Relaxed structures from a DFT study of one Sb atom on free-standing monolayer GaSe with one Se vacancy in the upper face

They can include metastable forms and reference structures, such as a clean host or a free molecule. Learned potentials proposed many of the starting structures, and made any amorphous part.

A slab (Ga32SbSe31, net moment 1 μB), relaxed in r2SCAN+rVV10:
64
Lattice="15.0029 0 0 -7.5014 12.9929 0 0 0 19" pbc="T T F"
Se -1.874 3.247 7.128
Se 1.871 3.247 7.13
Se 5.623 3.248 7.095
Se 9.377 3.248 7.096
Se -3.748 6.499 7.092
Se -0.002 6.491 7.123
Se 3.745 6.499 7.092
Se 7.5 6.499 7.096
Se -5.627 9.748 7.126
Se -1.882 9.748 7.123
Se 1.878 9.748 7.124
Se 5.623 9.748 7.126
Se -3.755 12.992 7.13
Se -0.002 12.989 7.092
Se 3.751 12.991 7.128
Se 15.001 0 7.276
Ga 1.916 1.108 8.337
Ga 5.636 1.086 8.261
Ga 9.363 1.085 8.261
Ga 13.081 1.109 8.335
Ga -0.002 4.33 8.291
Ga 3.757 4.34 8.261
Ga 7.499 4.331 8.251
Ga 11.243 4.34 8.26
Ga -1.882 7.576 8.271
Ga 1.879 7.576 8.271
Ga 5.62 7.569 8.26
Ga 9.379 7.569 8.26
Ga -3.754 10.828 8.291
Ga -0.002 10.834 8.271
Ga 3.75 10.828 8.291
Ga 7.499 10.775 8.333
Ga 5.659 1.086 10.691
Ga 9.341 1.085 10.69
Ga -0.002 4.332 10.724
Ga 7.499 4.331 10.683
Ga 3.768 4.36 10.69
Ga 11.232 4.359 10.69
Ga 5.609 7.55 10.689
Ga -1.882 7.577 10.702
Ga 1.879 7.576 10.702
Ga 9.39 7.55 10.689
Ga -3.752 10.827 10.724
Ga -0.002 10.834 10.702
Ga 3.749 10.828 10.724
Ga 1.994 1.152 10.789
Ga 13.007 1.152 10.787
Ga 7.5 10.691 10.784
Se 5.632 3.253 11.845
Se 9.368 3.253 11.844
Se 7.5 6.489 11.842
Se 3.842 -0.001 11.891
Se 7.5 0 11.869
Se 11.158 -0.001 11.891
Sb 15.001 0 11.908
Se -1.922 3.329 11.891
Se 1.919 3.33 11.891
Se -3.752 6.497 11.867
Se -0.002 6.506 11.859
Se 3.749 6.497 11.868
Se -5.581 9.667 11.891
Se -1.869 9.74 11.859
Se 1.865 9.74 11.859
Se 5.578 9.666 11.891

A slab (Ga32SbSe31, net moment 1 μB), relaxed in r2SCAN+rVV10:
64
Lattice="15.0029 0 0 -7.5014 12.9929 0 0 0 19" pbc="T T F"
Se 1.83 3.23 6.9
Se 5.583 3.225 6.89
Se 9.336 3.228 6.878
Se 13.095 3.232 6.892
Se -0.026 6.488 6.892
Se 3.715 6.477 6.892
Se 7.462 6.473 6.878
Se 11.226 6.483 6.866
Se -1.897 9.728 6.892
Se 1.856 9.735 6.896
Se 5.61 9.732 6.923
Se 9.345 9.727 6.892
Se -3.791 12.965 6.9
Se -0.036 12.974 6.892
Se 3.73 12.987 6.923
Se 7.438 12.958 6.909
Ga 1.811 1.047 8.02
Ga 5.587 1.06 8.045
Ga 9.341 1.069 8.049
Ga 3.71 4.311 8.045
Ga 7.465 4.311 8.04
Ga 11.212 4.32 8.028
Ga -1.909 7.561 8.045
Ga 5.595 7.557 8.049
Ga 9.346 7.552 8.028
Ga 13.096 1.087 8.111
Ga -0.046 4.325 8.051
Ga 1.847 7.57 8.053
Ga -3.78 10.793 8.051
Ga -0.023 10.81 8.053
Ga 3.728 10.816 8.064
Ga 7.488 10.8 8.11
Ga 1.831 1.059 10.452
Ga 5.597 1.066 10.478
Ga 9.338 1.078 10.48
Ga 13.167 1.12 10.549
Ga -0.051 4.336 10.482
Ga 3.72 4.316 10.478
Ga 7.462 4.31 10.473
Ga 11.201 4.338 10.456
Ga 9.356 7.534 10.456
Ga -1.908 7.562 10.479
Ga 1.852 7.576 10.485
Ga 5.601 7.55 10.48
Ga -3.773 10.783 10.482
Ga -0.016 10.811 10.485
Ga 3.741 10.823 10.491
Ga 7.553 10.845 10.549
Se 11.216 -0.001 11.638
Se 1.822 3.219 11.63
Se 5.582 3.224 11.64
Se 9.337 3.24 11.633
Se 13.056 3.313 11.644
Se -0.023 6.497 11.641
Se 7.473 6.469 11.633
Se 11.219 6.479 11.634
Se -1.888 9.727 11.641
Se 1.862 9.738 11.648
Se 5.606 9.716 11.638
Se 9.396 9.653 11.644
Se -3.804 12.963 11.63
Se 3.714 6.474 11.651
Se -0.039 12.975 11.651
Sb 7.422 12.948 12.134

A slab (Ga32SbSe31, net moment 1 μB), relaxed in r2SCAN+rVV10:
64
Lattice="15.0029 0 0 -7.5014 12.9929 0 0 0 19" pbc="T T F"
Sb 7.202 12.824 5.865
Se 11.217 0.014 8.307
Se -1.876 3.304 8.289
Se 0.018 6.509 8.349
Se -5.581 9.72 8.288
Se 5.619 9.711 8.307
Se -1.858 9.758 8.349
Se 1.894 9.758 8.34
Se 7.479 0.011 8.375
Se 1.856 3.226 8.41
Se 5.604 3.238 8.369
Se 9.362 3.256 8.354
Se -3.737 6.507 8.35
Se 3.747 6.476 8.375
Se 7.498 6.484 8.354
Se -3.782 12.992 8.409
Se 7.44 12.96 8.418
Ga 9.361 1.091 9.514
Ga 12.999 1.187 9.517
Ga 7.482 4.322 9.522
Ga 11.248 4.341 9.495
Ga -0.021 4.357 9.541
Ga -1.854 7.594 9.511
Ga 1.884 7.598 9.519
Ga 5.623 7.566 9.515
Ga 9.382 7.574 9.495
Ga 7.525 10.668 9.517
Ga -3.741 10.8 9.54
Ga 0.018 10.829 9.519
Ga 3.77 10.841 9.49
Ga 1.902 1.101 9.638
Ga 5.611 1.085 9.554
Ga 3.743 4.32 9.554
Ga 9.441 1.095 11.95
Ga 11.259 4.331 11.929
Ga -1.84 7.602 11.944
Ga 1.911 7.62 11.95
Ga 5.666 7.633 11.95
Ga 9.377 7.589 11.929
Ga 0.051 10.842 11.95
Ga 3.852 10.888 11.918
Ga 1.205 0.7 11.979
Ga 5.531 1.065 11.985
Ga 13.459 1.161 11.956
Ga 3.686 4.262 11.985
Ga 7.468 4.314 11.954
Ga 0.003 4.36 11.978
Ga -3.727 10.819 11.977
Ga 7.732 11.08 11.955
Se 11.441 0.068 13.027
Se 1.776 3.094 13.037
Se 5.777 9.878 13.028
Se -3.938 12.989 13.036
Se 7.514 0.017 13.086
Se 5.595 3.233 13.135
Se -1.878 3.306 13.134
Se 9.378 3.26 13.092
Se -3.735 6.508 13.067
Se 0.038 6.539 13.11
Se 3.769 6.503 13.086
Se 7.511 6.495 13.092
Se -5.58 9.718 13.134
Se -1.822 9.761 13.11
Se 1.969 9.801 13.085

A slab (Ga32SbSe31, net moment 1 μB), relaxed in r2SCAN+rVV10:
64
Lattice="15.0029 0 0 -7.5014 12.9929 0 0 0 19" pbc="T T F"
Sb -1.711 3.413 5.927
Se 7.497 12.989 8.056
Se 3.727 12.945 8.25
Se 1.891 3.213 8.294
Se 5.63 3.225 8.306
Se 9.363 3.231 8.293
Se 0.024 6.478 8.265
Se 3.77 6.473 8.342
Se 7.506 6.485 8.319
Se 11.242 6.502 8.301
Se -5.615 9.743 8.302
Se -1.852 9.707 8.298
Se 1.889 9.711 8.291
Se 5.643 9.736 8.32
Se -3.741 12.952 8.293
Se 0.005 12.968 8.324
Se -1.878 3.266 8.485
Ga 13.173 0.911 9.399
Ga 1.812 0.997 9.398
Ga 7.519 10.915 9.414
Ga 5.615 1.056 9.465
Ga 9.398 1.056 9.46
Ga 3.76 4.295 9.477
Ga 7.488 4.319 9.472
Ga 0.128 4.385 9.497
Ga 11.13 4.39 9.499
Ga -1.851 7.546 9.458
Ga 1.882 7.563 9.47
Ga 5.644 7.582 9.487
Ga 9.367 7.597 9.477
Ga -3.725 10.791 9.467
Ga 0.021 10.789 9.463
Ga 3.75 10.801 9.459
Ga 1.625 0.738 11.851
Ga 13.311 0.853 11.863
Ga 5.593 1.052 11.893
Ga 9.408 1.063 11.893
Ga 3.725 4.242 11.911
Ga 0.029 4.267 11.918
Ga 7.492 4.324 11.909
Ga 11.253 4.28 11.924
Ga -1.839 7.527 11.896
Ga 1.888 7.546 11.905
Ga 5.673 7.636 11.916
Ga 9.362 7.619 11.91
Ga -3.711 10.775 11.9
Ga 0.036 10.782 11.896
Ga 3.78 10.819 11.891
Ga 7.624 11.275 11.857
Se 1.822 3.018 12.98
Se 13.164 3.103 12.965
Se 3.772 6.465 13.036
Se 11.261 6.477 13.039
Se -5.644 9.813 13.028
Se 5.764 9.898 12.968
Se -3.805 12.944 13.021
Se 0.004 12.964 13.026
Se 3.8 12.975 13.047
Se 5.624 3.212 13.067
Se 9.368 3.222 13.067
Se 0.024 6.432 13.073
Se 7.512 6.496 13.072
Se -1.833 9.69 13.055
Se 1.918 9.713 13.061

A slab (Ga32SbSe31, net moment 1 μB), relaxed in r2SCAN+rVV10:
64
Lattice="15.0029 0 0 -7.5014 12.9929 0 0 0 19" pbc="T T F"
Se 14.549 0.277 5.97
Ga 13.018 1.178 7.372
Se -1.967 3.599 7.61
Se 3.455 12.896 7.688
Se 1.911 3.28 7.981
Se 9.326 3.283 8.013
Se 7.406 0.012 8.083
Se 5.605 3.257 8.124
Se -0.023 6.535 8.057
Se 3.752 6.525 8.084
Se 7.485 6.542 8.136
Se 11.162 6.583 8.131
Se 1.83 9.738 8.061
Se -1.963 9.781 8.109
Se 5.649 9.754 8.086
Se -3.822 12.988 8.095
Se 9.282 9.849 8.201
Ga 9.369 1.092 9.11
Ga -0.052 4.287 9.067
Ga 11.25 4.327 9.122
Ga 3.743 10.865 9.137
Ga 3.724 4.367 9.234
Ga 7.496 4.356 9.244
Ga -1.906 7.604 9.232
Ga 1.856 7.584 9.225
Ga -0.045 10.83 9.22
Sb 14.509 0.347 9.329
Ga 5.559 1.079 9.263
Ga 1.941 1.22 9.262
Ga 5.599 7.614 9.276
Ga 9.324 7.663 9.327
Ga -3.81 10.863 9.331
Ga 7.401 10.769 9.465
Ga 9.506 1.05 11.542
Ga -0.012 4.217 11.532
Ga 2.421 1.345 11.62
Ga 11.368 4.174 11.563
Ga 1.862 7.54 11.647
Ga -0.017 10.797 11.644
Ga 3.749 10.797 11.6
Ga 5.695 1.068 11.703
Ga 7.561 4.326 11.668
Ga 3.78 4.36 11.676
Ga -1.877 7.552 11.652
Ga 5.632 7.576 11.712
Ga 9.381 7.593 11.76
Ga -3.772 10.821 11.774
Ga 7.435 10.764 11.907
Ga 13.771 0.514 11.967
Se 13.259 2.969 12.67
Se 9.459 3.189 12.747
Se -0.014 6.388 12.734
Se 3.893 12.954 12.686
Se 5.668 3.254 12.824
Se 11.294 6.371 12.764
Se 1.863 9.72 12.772
Se 0.113 12.984 12.766
Se 1.879 3.3 12.888
Se 3.741 6.49 12.852
Se 7.507 6.471 12.873
Se -1.866 9.71 12.852
Se -5.598 9.743 13.03
Se 5.505 9.685 12.958
Se -3.661 12.979 13.003

A slab (Ga32SbSe31, net moment 1 μB), relaxed in r2SCAN+rVV10:
64
Lattice="15.0029 0 0 -7.5014 12.9929 0 0 0 19" pbc="T T F"
Se 7.547 12.786 5.811
Sb -0.007 0.027 8.216
Se -1.898 3.361 8.348
Se 5.577 9.655 8.345
Se 9.424 9.655 8.34
Se 3.777 0.019 8.401
Se 7.499 0.02 8.439
Se 11.221 0.02 8.399
Se 5.622 3.247 8.43
Se 9.376 3.248 8.43
Se 1.89 3.354 8.351
Se -3.75 6.506 8.418
Se 3.744 6.504 8.418
Se 7.499 6.47 8.443
Se -0.001 6.56 8.394
Se -1.877 9.774 8.404
Se 1.875 9.775 8.405
Ga 7.504 10.73 9.377
Ga 1.957 1.218 9.537
Ga 13.042 1.226 9.529
Ga -0.003 4.393 9.54
Ga -3.776 10.83 9.54
Ga 3.773 10.832 9.541
Ga 5.622 1.086 9.598
Ga 9.375 1.086 9.598
Ga 7.498 4.306 9.597
Ga 3.751 4.353 9.574
Ga 11.246 4.356 9.574
Ga -1.881 7.613 9.566
Ga 1.877 7.613 9.567
Ga 5.614 7.554 9.578
Ga 9.383 7.557 9.578
Ga -0.001 10.842 9.577
Ga 7.502 10.521 11.812
Ga 1.412 1.03 11.947
Ga 13.573 1.037 11.941
Ga 5.532 1.074 12.028
Ga 9.464 1.074 12.028
Ga 3.716 4.294 12.002
Ga 7.498 4.277 12.03
Ga 11.28 4.295 12.002
Ga -0.003 4.402 11.978
Ga 5.621 7.531 12.012
Ga 9.376 7.532 12.012
Ga -1.884 7.624 11.999
Ga 1.88 7.624 11.999
Ga -3.802 10.852 11.97
Ga -0.002 10.853 12.007
Ga 3.797 10.853 11.97
Se 3.502 0.027 13.061
Se 11.494 0.029 13.063
Se -1.814 3.22 13.112
Se 1.807 3.217 13.11
Se -1.911 9.797 13.149
Se 1.907 9.797 13.149
Se 7.498 0.018 13.155
Se 5.59 3.232 13.189
Se 9.406 3.232 13.188
Se -3.732 6.484 13.161
Se 3.727 6.483 13.162
Se 7.499 6.458 13.176
Se -0.002 6.557 13.157
Se 5.655 9.746 13.164
Se 9.345 9.745 13.167

A slab (Ga32SbSe31, net moment 1 μB), relaxed in r2SCAN+rVV10:
64
Lattice="15.0029 0 0 -7.5014 12.9929 0 0 0 19" pbc="T T F"
Se 7.51 11.636 6.258
Sb -0.004 1.08 6.654
Se 3.697 0.012 7.855
Se 7.499 0.023 7.924
Se 11.301 0.013 7.856
Se 5.615 3.269 7.937
Se 9.383 3.27 7.939
Se -3.74 6.484 7.94
Se 3.738 6.486 7.939
Se 7.5 6.457 7.93
Se -0.001 6.581 7.901
Se -5.509 9.568 7.91
Se 5.508 9.572 7.908
Se -1.856 9.763 7.862
Se 1.854 9.763 7.862
Se -1.921 3.409 7.958
Se 1.916 3.409 7.957
Ga 7.502 10.846 8.57
Ga 1.691 1.114 8.831
Ga 13.311 1.113 8.829
Ga 5.577 1.09 9.05
Ga -3.726 10.827 9.013
Ga 3.724 10.828 9.013
Ga 9.42 1.09 9.051
Ga 7.499 4.318 9.112
Ga -0.002 4.459 9.086
Ga 5.617 7.49 9.121
Ga 9.383 7.487 9.122
Ga -1.884 7.627 9.077
Ga 1.881 7.627 9.077
Ga -0.002 10.832 9.051
Ga 3.798 4.383 9.151
Ga 11.202 4.382 9.153
Ga 7.502 11.302 11.113
Ga 1.582 0.946 11.308
Ga 13.407 0.954 11.307
Ga -3.743 10.853 11.425
Ga 3.741 10.854 11.425
Ga 5.567 1.107 11.48
Ga 9.429 1.107 11.481
Ga -0.002 4.385 11.5
Ga -1.881 7.619 11.518
Ga 1.878 7.619 11.518
Ga 5.659 7.589 11.53
Ga 9.341 7.588 11.531
Ga -0.002 10.835 11.486
Ga 3.748 4.33 11.568
Ga 7.498 4.341 11.555
Ga 11.249 4.331 11.569
Se 5.768 9.921 12.39
Se 9.233 9.918 12.391
Se 3.576 0.037 12.52
Se 11.421 0.038 12.521
Se 7.498 0.023 12.61
Se 1.803 3.124 12.553
Se 13.194 3.127 12.556
Se 5.617 3.236 12.709
Se 9.379 3.236 12.709
Se -3.743 6.534 12.707
Se -0.001 6.535 12.685
Se 3.74 6.534 12.705
Se 7.499 6.508 12.742
Se -1.899 9.793 12.662
Se 1.897 9.794 12.661

A slab (Ga32SbSe31, net moment 1 μB), relaxed in r2SCAN+rVV10:
64
Lattice="15.0029 0 0 -7.5014 12.9929 0 0 0 19" pbc="T T F"
Sb 13.756 0.44 6.235
Se -6.53 12.482 7.025
Se 1.827 3.234 7.822
Se 5.631 9.836 7.818
Se 7.464 0.018 7.946
Se 5.611 3.251 7.934
Se 12.996 3.4 7.943
Se -0.003 6.505 7.866
Se 3.747 6.515 7.912
Se 7.496 6.518 7.925
Se 11.24 6.491 7.941
Se -5.491 9.584 7.925
Se -1.808 9.707 7.897
Se 1.861 9.745 7.867
Se -3.563 12.965 7.94
Se 10.976 0.048 7.972
Se 9.295 3.295 7.967
Ga 13.123 1.049 8.689
Ga 1.878 0.974 8.808
Ga 7.644 10.904 8.79
Ga 3.705 4.315 9.031
Ga -0.024 4.352 9.016
Ga 1.853 7.594 9.043
Ga 5.633 7.659 9.023
Ga 3.713 10.843 9.014
Ga 7.434 4.38 9.122
Ga 11.15 4.387 9.146
Ga 9.39 7.508 9.14
Ga -1.864 7.556 9.078
Ga -3.657 10.773 9.061
Ga 0.021 10.833 9.084
Ga 5.676 1.117 9.155
Ga 9.213 1.162 9.171
Ga 13.288 0.981 11.199
Ga 1.529 0.814 11.279
Ga 7.576 11.277 11.265
Ga -0.014 4.324 11.43
Ga 3.746 10.849 11.428
Ga 3.689 4.278 11.464
Ga -1.87 7.564 11.519
Ga 1.856 7.593 11.476
Ga 5.652 7.679 11.457
Ga -3.714 10.808 11.476
Ga 0.013 10.835 11.525
Ga 5.589 1.109 11.566
Ga 9.311 1.147 11.58
Ga 11.183 4.34 11.56
Ga 7.442 4.374 11.564
Ga 9.345 7.598 11.551
Se 3.582 0.01 12.518
Se 11.36 0.056 12.488
Se 1.771 3.04 12.475
Se 13.145 3.114 12.487
Se 9.287 9.884 12.511
Se 5.764 9.961 12.462
Se 3.75 6.511 12.58
Se 5.554 3.276 12.71
Se -3.75 6.521 12.72
Se 0.012 6.458 12.653
Se 7.449 6.559 12.704
Se -1.86 9.734 12.68
Se 1.914 9.757 12.654
Se -0.036 12.98 12.74
Se 9.317 3.293 12.764

A slab (Ga32SbSe31, net moment 1 μB), relaxed in r2SCAN+rVV10:
64
Lattice="15.0029 0 0 -7.5014 12.9929 0 0 0 19" pbc="T T F"
Se -1.679 3.337 5.929
Se -7.45 12.915 7.986
Se 1.936 3.245 8.233
Se 0.025 6.561 8.236
Se 3.713 12.924 8.244
Se 7.505 0.005 8.319
Se 5.619 3.249 8.289
Sb 13.102 3.238 8.349
Se 9.296 3.256 8.267
Se 3.748 6.494 8.331
Se 7.489 6.497 8.315
Se -3.8 6.584 8.255
Se -5.621 9.745 8.27
Se -1.865 9.749 8.277
Se 1.866 9.737 8.266
Se 5.617 9.739 8.294
Se -3.74 12.982 8.281
Ga 13.228 0.833 9.309
Ga 1.798 1.033 9.33
Ga 9.401 1.093 9.442
Ga 0.183 4.445 9.422
Ga 11.081 4.458 9.421
Ga -1.877 7.583 9.43
Ga -3.744 10.815 9.435
Ga 0.007 10.819 9.45
Ga 3.722 10.798 9.445
Ga 7.517 10.888 9.358
Ga 5.614 1.089 9.454
Ga 3.761 4.311 9.463
Ga 7.464 4.331 9.473
Ga 1.871 7.606 9.459
Ga 5.626 7.59 9.469
Ga 9.348 7.62 9.463
Ga 1.585 0.897 11.789
Ga 13.374 0.851 11.762
Ga 0.035 4.34 11.844
Ga 11.195 4.34 11.843
Ga 7.524 11.152 11.808
Ga 5.577 1.089 11.882
Ga 9.427 1.095 11.877
Ga 3.721 4.278 11.895
Ga 7.482 4.33 11.908
Ga -1.879 7.575 11.868
Ga 1.863 7.586 11.892
Ga 5.645 7.622 11.897
Ga 9.341 7.63 11.895
Ga -3.759 10.821 11.862
Ga 0.008 10.817 11.882
Ga 3.749 10.827 11.874
Se 13.159 3.125 12.82
Se 3.615 0.006 12.959
Se 7.504 0.005 13.009
Se 11.369 0.008 12.991
Se 1.805 3.1 12.974
Se -3.761 6.514 13.032
Se -0.013 6.482 13.044
Se 3.742 6.49 13.028
Se -1.882 9.744 13.03
Se 5.709 9.867 12.976
Se 9.307 9.854 12.996
Se 5.604 3.236 13.071
Se 9.37 3.244 13.062
Se 7.494 6.509 13.063
Se 1.884 9.748 13.061

A slab (Ga32SbSe31, net moment 1 μB), relaxed in r2SCAN+rVV10:
64
Lattice="15.0029 0 0 -7.5014 12.9929 0 0 0 19" pbc="T T F"
Se -5.509 9.621 6.628
Se -7.327 12.892 6.644
Se -3.585 12.952 6.628
Se 1.869 3.326 6.745
Se 5.555 9.711 6.745
Se 5.659 3.248 6.829
Se 3.755 6.495 6.8
Se 7.518 6.467 6.829
Se -1.81 9.706 6.822
Se 7.63 0.009 6.91
Se 11.31 6.381 6.91
Se 0.007 6.454 6.897
Se 1.914 9.76 6.897
Se 9.438 3.213 6.957
Se 11.38 0.016 7.062
Se 13.175 3.129 7.06
Ga 2.064 1.093 7.746
Ga 7.587 10.659 7.746
Ga -3.73 10.815 7.858
Ga 13.435 0.905 8.048
Ga 5.668 1.063 7.951
Ga 3.754 4.334 7.953
Ga 7.518 4.321 8.021
Ga -1.856 7.563 8.03
Ga 1.898 7.566 8.003
Ga 5.626 7.575 7.952
Ga 9.415 7.552 7.951
Ga 0.023 10.82 8.029
Ga 0.041 4.304 8.099
Ga 3.794 10.803 8.099
Ga 9.45 1.084 8.172
Ga 11.288 4.267 8.172
Ga 1.923 1.222 10.156
Ga 7.403 10.717 10.156
Ga -3.816 10.864 10.3
Sb 14.482 0.301 10.422
Ga 5.543 1.083 10.382
Ga 7.479 4.343 10.449
Ga 3.73 4.364 10.389
Ga 1.859 7.589 10.427
Ga 5.589 7.58 10.389
Ga 9.335 7.651 10.382
Ga -0.037 4.335 10.547
Ga -1.906 7.608 10.455
Ga -0.042 10.84 10.454
Ga 3.728 10.857 10.547
Ga 9.327 1.099 10.601
Ga 11.213 4.367 10.601
Se 3.607 0.022 11.472
Se 5.58 3.249 11.549
Se 7.478 6.535 11.55
Se -1.969 9.799 11.549
Se 9.285 9.858 11.472
Se 7.363 0.013 11.609
Se 1.899 3.231 11.563
Se 3.738 6.505 11.577
Se -0.008 6.55 11.612
Se 11.173 6.61 11.609
Se 1.823 9.725 11.612
Se 5.653 9.732 11.563
Se 9.308 3.288 11.709
Se -1.927 3.601 11.982
Se 3.42 12.861 11.981
Ga 13.008 1.152 12.372

A slab (Ga32SbSe31, net moment 1 μB), relaxed in r2SCAN+rVV10:
64
Lattice="15.0029 0 0 -7.5014 12.9929 0 0 0 19" pbc="T T F"
Sb 5.395 11.8 5.536
Se 14.985 0.02 8.453
Se 3.734 0.014 8.684
Se 7.478 0.021 8.718
Se 11.218 0.015 8.681
Se 1.853 3.271 8.685
Se 5.607 3.268 8.705
Se 9.35 3.267 8.704
Se 13.107 3.27 8.679
Se -0.022 6.52 8.677
Se 3.732 6.512 8.719
Se 7.478 6.511 8.702
Se 11.227 6.512 8.716
Se -1.891 9.757 8.677
Se 1.844 9.757 8.672
Se 5.597 9.754 8.683
Se 9.36 9.762 8.678
Ga 1.787 1.061 9.757
Ga 13.172 1.06 9.752
Ga -0.023 4.36 9.837
Ga -3.762 10.837 9.836
Ga 3.714 10.836 9.833
Ga 7.479 10.922 9.756
Ga 5.592 1.103 9.86
Ga 9.361 1.105 9.865
Ga 3.724 4.338 9.861
Ga 11.234 4.336 9.856
Ga 7.479 4.35 9.868
Ga -1.888 7.601 9.852
Ga 1.845 7.601 9.851
Ga 5.612 7.6 9.867
Ga 9.346 7.607 9.857
Ga -0.022 10.835 9.85
Ga 13.371 0.935 12.204
Ga 1.606 0.954 12.209
Ga 7.473 11.173 12.207
Ga 5.562 1.104 12.29
Ga 9.396 1.105 12.294
Ga -0.022 4.341 12.265
Ga 3.711 4.309 12.291
Ga 11.252 4.305 12.287
Ga 7.482 4.351 12.303
Ga -1.892 7.6 12.285
Ga 1.845 7.6 12.285
Ga 5.63 7.633 12.296
Ga 9.327 7.639 12.288
Ga -3.78 10.848 12.264
Ga -0.024 10.836 12.284
Ga 3.731 10.846 12.262
Se 3.602 0.026 13.384
Se 7.478 0.016 13.43
Se 11.36 0.025 13.377
Se 1.797 3.148 13.383
Se 13.165 3.137 13.374
Se -0.024 6.498 13.445
Se 3.727 6.514 13.43
Se 11.228 6.513 13.422
Se -1.911 9.768 13.445
Se 1.863 9.768 13.445
Se 5.678 9.875 13.374
Se 9.273 9.879 13.373
Se 5.596 3.261 13.46
Se 9.366 3.263 13.462
Se 7.482 6.526 13.464

A slab (Ga32SbSe31, net moment 1 μB), relaxed in r2SCAN+rVV10:
64
Lattice="15.0029 0 0 -7.5014 12.9929 0 0 0 19" pbc="T T F"
Se 11.892 3.852 6.308
Sb -0.933 2.804 6.777
Se -7.387 12.861 7.629
Se 11.277 0.042 7.791
Se -0.004 6.48 7.785
Se -1.851 9.747 7.798
Se 1.882 9.745 7.827
Se -5.631 9.766 7.837
Se -3.689 12.953 7.848
Se -0.006 12.977 7.839
Se 2.042 3.218 7.888
Se 9.095 3.245 7.859
Se 5.582 3.257 7.868
Se 3.754 6.484 7.904
Se 7.449 6.525 7.865
Se -3.862 6.698 7.86
Se 5.628 9.756 7.86
Ga 11.153 4.357 8.571
Ga 13.298 1.082 8.798
Ga 1.887 0.988 8.931
Ga 0.028 4.26 8.878
Ga 5.644 1.09 9.022
Ga 9.37 1.078 8.962
Ga -1.863 7.597 8.956
Ga 1.853 7.574 8.993
Ga 5.609 7.611 9.049
Ga 9.273 7.661 9.05
Ga -3.72 10.787 8.999
Ga 0.002 10.816 8.991
Ga 7.521 10.839 8.987
Ga 3.75 10.864 8.975
Ga 3.811 4.344 9.112
Ga 7.362 4.389 9.076
Ga 11.351 4.23 11.075
Ga 13.407 0.943 11.271
Ga 0.014 4.292 11.319
Ga 1.64 0.887 11.37
Ga 9.419 1.065 11.376
Ga -1.844 7.582 11.373
Ga 1.873 7.574 11.426
Ga -3.736 10.804 11.433
Ga 0.007 10.815 11.427
Ga 3.768 10.844 11.403
Ga 7.531 11.119 11.415
Ga 5.606 1.091 11.458
Ga 3.761 4.295 11.528
Ga 7.45 4.376 11.486
Ga 5.649 7.631 11.487
Ga 9.302 7.639 11.46
Se 11.259 6.397 12.349
Se 13.157 3.145 12.395
Se 9.464 3.287 12.39
Se 11.402 0.042 12.473
Se 1.801 3.109 12.509
Se -0.002 6.438 12.53
Se -3.845 12.983 12.545
Se 3.741 6.515 12.624
Se -1.865 9.717 12.596
Se -5.667 9.848 12.597
Se 1.898 9.75 12.578
Se 5.695 9.877 12.565
Se 0.028 12.991 12.575
Se 5.634 3.22 12.692
Se 7.49 6.527 12.686

A slab (Ga32SbSe31, net moment 1 μB), relaxed in r2SCAN+rVV10:
64
Lattice="15.0029 0 0 -7.5014 12.9929 0 0 0 19" pbc="T T F"
Sb 13.504 2.027 6.319
Se -1.953 4.362 7.22
Se 7.651 12.688 7.613
Se 3.758 0.004 7.835
Se 1.785 3.24 7.765
Se 9.377 3.243 7.797
Se 5.603 3.254 7.838
Se -1.872 9.828 7.842
Se 1.884 9.772 7.849
Se 7.507 0.021 7.861
Se 3.733 6.503 7.887
Se 7.5 6.498 7.89
Se -3.846 6.695 7.927
Se 0.086 6.737 7.852
Se 5.611 9.676 7.889
Se 9.389 9.705 7.881
Se 3.708 12.845 7.865
Ga 13.258 0.983 8.685
Ga -0.05 4.509 8.822
Ga 1.787 1.016 8.876
Ga 11.225 4.437 8.873
Ga 5.615 1.092 9.001
Ga 9.41 1.077 8.983
Ga 3.685 4.307 8.969
Ga 7.496 4.32 8.998
Ga -1.868 7.694 9.012
Ga 7.513 10.738 9.005
Ga -3.761 10.843 9.023
Ga 0.021 10.854 9.026
Ga 5.618 7.536 9.062
Ga 9.295 7.641 9.122
Ga 1.93 7.68 9.076
Ga 3.737 10.75 9.063
Ga 13.453 0.949 11.18
Ga 1.543 0.929 11.315
Ga 11.3 4.29 11.318
Ga -0.059 4.357 11.272
Ga 5.568 1.088 11.429
Ga 9.438 1.087 11.404
Ga 3.7 4.287 11.402
Ga 7.496 4.323 11.436
Ga -1.876 7.638 11.434
Ga 7.491 11.005 11.426
Ga 1.893 7.624 11.493
Ga 5.637 7.58 11.497
Ga 9.307 7.627 11.531
Ga -3.775 10.847 11.454
Ga 0.012 10.842 11.465
Ga 3.764 10.794 11.477
Se 11.452 0.04 12.43
Se 13.18 3.125 12.406
Se 1.743 3.159 12.422
Se 3.576 0.047 12.515
Se 9.426 3.259 12.533
Se -0.017 6.477 12.537
Se 11.261 6.474 12.524
Se 7.513 0.036 12.573
Se 5.593 3.247 12.582
Se 3.733 6.459 12.616
Se -1.889 9.788 12.627
Se 5.685 9.806 12.632
Se -5.68 9.852 12.644
Se 7.481 6.463 12.672
Se 1.874 9.778 12.681
